Relaxed surfaces of Y2Ge2O7 (P43212)

Miller indices refer to the conventional cell with roughly a = 6.8 Å, c = 12.4 Å. A slab's termination, or an adsorbate's site, needn't be the most stable one. Unless it was free, the lattice is the bulk crystal's, which may come from another functional.

A (100) slab (16 Ge, 56 O and 16 Y atoms), relaxed in r2SCAN:
88
Lattice="6.8138 0 0 0 12.4112 0 0 0 30.1279" pbc="T T F"
O 6.036 1.575 7.56
O 1.208 3.506 8.464
Ge 0.573 1.791 8.648
O 2.064 0.836 8.706
Y 4.399 1.142 8.909
O 0.146 6.42 9.045
O 6.771 11.295 9.344
Ge 0.863 4.885 9.492
O 4.114 11.481 9.464
Y 1.946 10.9 9.677
O 1.224 8.672 9.948
O 6.362 1.568 10.094
Ge 6.559 7.607 10.444
Ge 5.488 10.8 10.371
O 2.327 5.286 10.455
O 5.358 9.036 10.515
O 6.573 4.278 10.717
O 4.911 6.662 10.819
O 3.897 2.199 10.96
Y 4.43 4.593 11.059
Y 2.916 7.732 11.086
O 2.994 9.93 11.441
O 5.633 11.674 11.929
O 2.118 12.354 11.894
O 0.609 7.076 11.993
Ge 2.793 1.592 12.242
Y 6.024 1.631 12.218
O 1.326 2.495 12.378
Y 1.029 4.758 12.537
Ge 2.51 10.851 12.806
O 3.224 4.678 12.954
O 5.722 3.956 13.078
O 2.918 7.708 13.278
O 3.959 1.504 13.534
O 1.128 10.155 13.638
Y 5.843 10.989 14.048
O 3.62 11.014 14.11
Ge 4.472 4.566 14.16
O 5.543 8.737 14.202
O 6.505 0.803 14.333
Y 0.822 7.911 14.27
Ge 4.117 7.793 14.531
O 0.892 5.723 14.556
O 4.741 6.169 14.88
O 1.334 3.14 15.248
Ge 0.71 1.515 15.597
O 4.299 3.585 15.572
O 3.098 8.506 15.795
O 2.136 0.572 15.926
Y 4.229 1.398 15.858
Ge 1.065 4.743 15.968
O 0.213 10.706 16.018
Y 2.436 10.73 16.08
O 4.535 11.565 16.49
O 0.552 7.804 16.594
O 6.325 1.601 16.85
O 2.315 5.352 17.05
O 6.63 4.63 17.174
Ge 5.917 10.869 17.322
Y 4.436 4.551 17.591
O 4.733 6.813 17.75
Y 2.617 7.677 17.91
Ge 6.199 7.716 17.886
O 4.016 2.232 18.135
O 5.525 9.366 18.234
O 2.226 10.045 18.199
O 6.401 11.789 18.686
Y 6.323 1.577 19.042
Y 1.023 4.716 19.069
O 0.49 7.11 19.168
O 1.504 2.647 19.309
O 3.166 5.03 19.411
O 1.952 0.273 19.613
Ge 3.152 1.702 19.684
O 5.734 4.022 19.673
Ge 2.082 10.92 19.757
O 2.955 7.741 20.034
O 4.631 0.636 20.18
Y 5.353 10.819 20.451
Ge 4.27 4.424 20.636
O 0.708 10.239 20.663
O 3.364 10.425 20.784
O 3.553 2.889 21.083
Y 0.992 8.166 21.219
O 5.471 8.473 21.422
Ge 3.979 7.518 21.48
O 4.615 5.802 21.664
O 2.629 7.733 22.568

A (100) slab (24 Ge, 84 O and 24 Y atoms), relaxed in r2SCAN with the first 58 atoms held:
132
Lattice="6.8138 0 0 0 12.4112 0 0 0 36.9417" pbc="T T F"
Y 5.81 10.984 14.208
O 5.554 8.75 14.335
Ge 4.084 7.824 14.401
Y 0.847 7.881 14.364
O 6.386 0.886 14.464
O 0.975 5.647 14.62
O 4.742 6.206 14.696
O 1.335 3.103 15.432
O 4.382 3.661 15.507
Ge 0.677 1.485 15.727
O 2.979 8.423 15.664
O 2.147 0.559 15.793
Y 4.254 1.428 15.764
Y 2.403 10.736 15.92
Ge 1.04 4.721 16.091
O 0.213 10.877 16.242
O 4.51 11.525 16.34
O 0.525 7.74 16.554
O 6.289 1.534 16.981
O 2.304 5.32 17.195
O 6.601 4.671 17.292
Ge 5.774 10.926 17.444
Y 4.41 4.53 17.615
O 4.667 6.764 17.742
Y 2.56 7.633 17.771
Ge 6.137 7.69 17.808
O 3.834 2.217 17.871
O 2.432 9.867 18.027
O 5.479 9.308 18.103
O 2.072 0 18.839
O 5.839 11.853 18.914
Ge 2.73 1.618 19.134
O 0.428 7.091 19.071
Y 5.967 1.675 19.171
O 1.26 2.544 19.2
Y 1.004 4.778 19.327
Ge 2.367 10.793 19.498
O 3.194 4.637 19.649
O 5.711 3.989 19.747
O 2.882 7.774 19.961
O 3.932 1.568 20.387
O 1.103 10.194 20.602
O 3.62 10.843 20.699
Ge 4.447 4.588 20.851
Y 5.81 10.984 21.022
O 5.554 8.75 21.149
Ge 4.084 7.824 21.215
Y 0.847 7.881 21.178
O 6.386 0.886 21.278
O 0.975 5.647 21.434
O 4.742 6.206 21.51
O 1.335 3.103 22.246
O 4.382 3.661 22.321
Ge 0.677 1.485 22.541
O 2.979 8.423 22.478
O 2.147 0.559 22.607
Y 4.254 1.428 22.578
Y 2.403 10.736 22.734
O 5.981 1.511 7.584
O 1.183 3.445 8.45
O 2.008 0.764 8.683
Ge 0.524 1.741 8.66
Y 4.344 1.101 8.941
O 0.084 6.367 8.984
Ge 0.835 4.854 9.443
O 6.717 11.295 9.422
Y 1.884 10.821 9.559
O 4.067 11.468 9.582
O 1.144 8.612 9.811
O 6.321 1.561 10.121
O 2.305 5.284 10.385
Ge 6.493 7.569 10.395
Ge 5.458 10.796 10.476
O 5.319 9.033 10.603
O 6.564 4.272 10.688
O 4.849 6.646 10.721
O 3.822 2.191 10.93
Y 4.412 4.558 10.982
Y 2.823 7.681 10.992
O 2.756 9.895 11.391
O 0.569 7.052 11.938
O 2.033 12.377 11.942
O 5.643 11.653 12.034
Ge 2.746 1.601 12.24
Y 6.012 1.601 12.259
O 1.288 2.509 12.433
Y 0.998 4.771 12.517
Ge 2.421 10.844 12.772
O 3.201 4.661 12.869
O 5.704 3.953 13.003
O 2.878 7.731 13.168
O 3.949 1.524 13.494
O 1.123 10.195 13.802
O 3.618 10.93 14.003
Ge 4.459 4.586 14.067
Ge 1.052 4.722 22.875
O 0.212 10.789 22.939
O 4.53 11.524 23.14
O 0.542 7.784 23.448
O 6.285 1.577 23.774
O 2.297 5.355 23.939
O 6.608 4.647 24.072
Ge 5.828 10.876 24.17
Y 4.405 4.538 24.425
O 4.694 6.8 24.508
Y 2.605 7.707 24.683
Ge 6.152 7.707 24.701
O 2.237 10.067 24.908
O 3.975 2.256 25.004
O 5.44 9.343 25
O 6.163 11.825 25.551
Y 6.229 1.627 25.95
Y 1.005 4.75 25.96
O 0.415 7.117 26.012
O 1.442 2.662 26.221
O 1.912 0.275 26.339
O 3.157 5.037 26.254
Ge 3.086 1.74 26.547
Ge 2.051 10.924 26.465
O 5.712 4.024 26.557
O 2.914 7.747 26.821
O 4.55 0.697 27.13
O 0.66 10.252 27.36
Y 5.291 10.898 27.383
Ge 4.242 4.455 27.498
O 3.31 10.424 27.519
O 3.491 2.942 27.958
Y 0.937 8.207 28.001
Ge 3.931 7.567 28.281
O 5.415 8.545 28.259
O 4.59 5.864 28.492
O 2.574 7.797 29.358
